Relaxed structures from a DFT study of the reaction Sn* + 2 BF3(g) → [2 B in Sn's place, with 2 F adsorbed]* + SnF4(g) at a top Sn atom (originally bonded to 5 O) on bare rutile SnO2(110)

They can include metastable forms and reference structures, such as a clean host or a free molecule. Learned potentials proposed many of the starting structures, and made any amorphous part.

A slab (B2F2O96Sn47), relaxed in r2SCAN+rVV10 with the first 72 atoms held:
147
Lattice="11.7086 0 0 4.0184 10.9974 0 0 0 32.5" pbc="T T F"
O 7.163 0.916 6
O 9.784 2.749 6
O 12.405 4.582 6
O 3.318 6.415 6
O 5.939 8.248 6
O 8.56 10.081 6
Sn 5.852 0 7.164
Sn 8.473 1.833 7.164
Sn 11.095 3.666 7.164
Sn 13.716 5.498 7.164
Sn 4.628 7.331 7.164
Sn 7.25 9.164 7.164
O 9.682 0.104 7.285
O 4.644 1.728 7.286
O 12.303 1.937 7.285
O 7.265 3.561 7.286
O 3.216 3.77 7.285
O 9.886 5.394 7.286
O 5.837 5.603 7.285
O 12.507 7.226 7.286
O 8.458 7.436 7.285
O 3.42 9.059 7.286
O 11.079 9.269 7.285
O 6.041 10.892 7.286
Sn 11.706 0 7.57
Sn 2.619 1.833 7.57
Sn 5.24 3.666 7.57
Sn 7.861 5.498 7.57
Sn 10.482 7.331 7.57
Sn 13.104 9.164 7.57
O 7.163 0.916 8.616
O 9.784 2.749 8.616
O 12.405 4.582 8.616
O 3.318 6.415 8.616
O 5.939 8.248 8.616
O 8.56 10.08 8.616
O 11.706 0 9.556
O 2.619 1.833 9.556
O 5.24 3.666 9.556
O 7.861 5.499 9.556
O 10.482 7.332 9.556
O 13.103 9.165 9.556
Sn 7.163 0.916 10.634
Sn 9.784 2.749 10.634
Sn 12.405 4.582 10.634
Sn 3.317 6.415 10.634
Sn 5.939 8.248 10.634
Sn 8.56 10.081 10.634
O 9.226 0.756 10.745
O 5.099 1.077 10.744
O 11.847 2.589 10.745
O 7.72 2.91 10.744
O 2.76 4.421 10.745
O 10.341 4.743 10.744
O 5.381 6.254 10.745
O 12.962 6.576 10.744
O 8.002 8.087 10.745
O 3.875 8.409 10.744
O 10.623 9.92 10.745
O 6.496 10.242 10.744
Sn 1.308 0.916 10.898
Sn 3.929 2.749 10.898
Sn 6.551 4.582 10.898
Sn 9.172 6.415 10.898
Sn 11.793 8.248 10.898
Sn 14.414 10.081 10.898
O 11.706 0 12.166
O 2.619 1.833 12.166
O 5.24 3.666 12.166
O 7.861 5.498 12.166
O 10.482 7.331 12.166
O 13.104 9.164 12.166
O 7.174 0.901 12.737
O 9.77 2.722 12.712
O 5.912 8.224 12.733
O 8.587 10.083 12.722
O 12.421 4.608 12.763
O 3.313 6.416 12.77
Sn 5.867 0.008 14.04
Sn 8.453 1.827 14.039
Sn 11.083 3.651 13.963
Sn 7.251 9.162 13.961
O 4.686 1.674 14.103
O 12.27 1.987 14.113
O 7.296 3.515 14.117
O 9.946 5.345 14.108
Sn 2.019 5.504 14.081
Sn 4.624 7.309 14.077
O 8.415 7.493 14.115
O 6.082 10.832 14.051
O 9.661 0.162 14.171
Sn 2.63 1.803 14.199
Sn 5.243 3.659 14.214
O 3.166 3.805 14.16
Sn 7.879 5.496 14.239
O 5.809 5.654 14.164
O 12.553 7.178 14.21
Sn 10.474 7.33 14.244
O 3.439 8.988 14.193
Sn 13.1 9.178 14.249
O 11.053 9.32 14.159
Sn 4.036 10.988 14.209
O 9.753 2.822 15.292
O 5.913 8.355 15.34
O 8.535 10.091 15.327
O 7.142 0.944 15.397
O 12.389 4.481 15.427
O 3.345 6.324 15.457
O 2.667 1.691 16.196
O 5.21 3.646 16.223
O 7.905 5.533 16.239
O 10.443 7.339 16.247
O 4.139 10.983 16.213
O 13.095 9.313 16.311
B 12.729 3.85 16.616
O 11.963 2.813 17.113
O 2.246 4.173 17.197
F 13.067 6.666 17.171
Sn 9.745 2.982 17.279
O 5.356 6.468 17.291
Sn 5.968 8.341 17.333
Sn 8.6 10.095 17.319
O 9.223 1.021 17.372
Sn 7.156 1.007 17.483
O 7.645 3.007 17.535
Sn 3.412 5.808 17.468
O 10.63 9.977 17.484
Sn 14.421 10.4 17.546
O 5.1 1.053 17.574
Sn 3.862 2.684 17.573
Sn 6.508 4.732 17.581
O 7.996 8.182 17.604
Sn 11.786 8.232 17.559
Sn 1.318 1.014 17.699
O 6.547 10.248 17.672
O 10.288 4.716 17.845
Sn 9.2 6.405 17.803
O 4 8.721 17.962
O 4.597 4.342 18.496
B 2.966 8.106 18.733
O 11.518 0.438 18.81
O 13.546 8.924 18.793
O 2.644 1.867 18.87
O 7.648 5.7 18.865
O 10.57 7.427 18.864
O 3.057 6.833 19.121
F 7.297 0.881 19.399
